Trigonal InTlF6 from first principles

This crystal was derived from BiTlF6 (R-3; itself a constructed crystal) by replacing Bi by In, then rearranging the Tl and In atoms into a pattern of space group P3.

How was it computed?
VASP relaxed the cell in HSE06, with PBE PAW potentials (F, In_d, Tl_d), a 520 eV cutoff, Gaussian smearing of 0.02 eV, 25% exact exchange screened at 0.2 1/Å, and energies, forces and stresses corrected to twice the k-points along each axis by r2SCAN's change. A copy was also relaxed with r2SCAN (VASP).

Computing times, on virtual CPUs of a shared AMD EPYC server
Method | k-points | One run
HSE06 (VASP) | 3×3×1 | 12 min on 16 CPUs
r2SCAN (VASP) | 5×5×2 | 3.4 min on 12 CPUs
SCAN+rVV10 (VASP) | 5×5×2 | 8.3 min on 12 CPUs
B1WC (VASP) | 3×3×1 | 4.4 min on 16 CPUs
One run is the wall time to compute the 24-atom cell from scratch, at fixed geometry with those k-points, plus any analysis of its bands, orbitals and charges, which differs between methods. Semilocal runs correct the energies, forces and stresses of HSE06 (VASP) for a coarse k-mesh, and a single run's time leaves them out.

Spin-orbit coupling is left out of the properties listed below, though the crystal holds Tl. The HSE06 k-mesh is coarse, which can put its gap about 0.05 eV off.

What does the calculation predict?
Method | Band gap (eV) | Formation energy (eV/atom) | Volume per atom (Å³)
HSE06 | 4.36 | −2.262 | 16.67
r2SCAN | 3.24 | −2.387 | 15.01

In HSE06 the gap is direct in this ordered cell; the valence edge is mainly F p.

What is known of its stability?
At 0 K, the machine-learned potential PET-MAD-S 1.6 finds no imaginary vibration at the zone centre.

Where are the atoms?
data_InTlF6
_symmetry_space_group_name_H-M 'P3'
_symmetry_Int_Tables_number 143
_cell_length_a 5.584
_cell_length_b 5.584
_cell_length_c 14.817
_cell_angle_alpha 90
_cell_angle_beta 90
_cell_angle_gamma 120
loop_
_atom_site_label
_atom_site_fract_x
_atom_site_fract_y
_atom_site_fract_z
F1 0.327 0.2727 0.4134
F2 0.0064 0.611 0.0886
F3 0.2753 0.3265 0.7554
F4 0.0003 0.3805 0.5846
F5 0.067 0.3331 0.2511
F6 0.3264 0.0526 0.9184
Tl1 0.6667 0.3333 0.0032
Tl2 0.3333 0.6667 0.6707
In1 0 0 0.3317
Tl3 0.6667 0.3333 0.4986
In2 0.3333 0.6667 0.1706
In3 0 0 0.8367